Relaxed crystal structures

Zr2TcCd (P4/mmm), relaxed in r2SCAN:
{"group": "P4/mmm", "cell": {"a": 3.348, "c": 7.056}, "sites": [["Zr", "2g", 0, 0, 0.2209], ["Tc", "1c", 0.5, 0.5, 0], ["Cd", "1d", 0.5, 0.5, 0.5]]}

Zr4TcOs3 (Im-3m), relaxed in r2SCAN:
{"group": "Im-3m", "cell": {"a": 6.545}, "sites": [["Zr", "8c", 0.25, 0.25, 0.25], ["Tc", "2a", 0, 0, 0], ["Os", "6b", 0, 0.5, 0.5]]}

Zr3TcOs2 (P-3m1), relaxed in r2SCAN:
{"group": "P-3m1", "cell": {"a": 4.63, "c": 5.662}, "sites": [["Tc", "1a", 0, 0, 0], ["Os", "2d", "1/3", "2/3", 0.3337], ["Zr", "1b", 0, 0, 0.5], ["Zr", "2d", "1/3", "2/3", 0.8344]]}

Zr4Tc3Pt (Im-3m), relaxed in r2SCAN:
{"group": "Im-3m", "cell": {"a": 6.576}, "sites": [["Zr", "8c", 0.25, 0.25, 0.25], ["Pt", "2a", 0, 0, 0], ["Tc", "6b", 0, 0.5, 0.5]]}

Zr3Tc2Hg (P4/mmm), relaxed in r2SCAN:
{"group": "P4/mmm", "cell": {"a": 3.333, "c": 10.296}, "sites": [["Zr", "1a", 0, 0, 0], ["Tc", "2h", 0.5, 0.5, 0.1625], ["Zr", "2g", 0, 0, 0.308], ["Hg", "1d", 0.5, 0.5, 0.5]]}

Zr4TcOs3 (P4/mmm), relaxed in r2SCAN:
{"group": "P4/mmm", "cell": {"a": 3.273, "c": 13.11}, "sites": [["Tc", "1a", 0, 0, 0], ["Os", "2g", 0, 0, 0.2511], ["Os", "1b", 0, 0, 0.5], ["Zr", "2h", 0.5, 0.5, 0.1233], ["Zr", "2h", 0.5, 0.5, 0.3743]]}

Zr3TcOs2 (Immm), relaxed in r2SCAN:
{"group": "Immm", "cell": {"a": 4.627, "b": 13.89, "c": 6.54}, "sites": [["Os", "2a", 0, 0, 0], ["Tc", "4g", 0, 0.3333, 0], ["Os", "2c", 0.5, 0.5, 0], ["Os", "4h", 0, 0.334, 0.5], ["Zr", "4j", 0.5, 0, 0.2513], ["Zr", "8l", 0, 0.1671, 0.2507]]}

Zr3TcOs2 (Cmcm), relaxed in r2SCAN:
{"group": "Cmcm", "cell": {"a": 3.238, "b": 10.121, "c": 13.325}, "sites": [["Zr", "4c", 0, 0.1563, 0.25], ["Zr", "8f", 0, 0.1432, 0.5804], ["Tc", "4c", 0, 0.4186, 0.25], ["Os", "8f", 0, 0.4122, 0.5853]]}
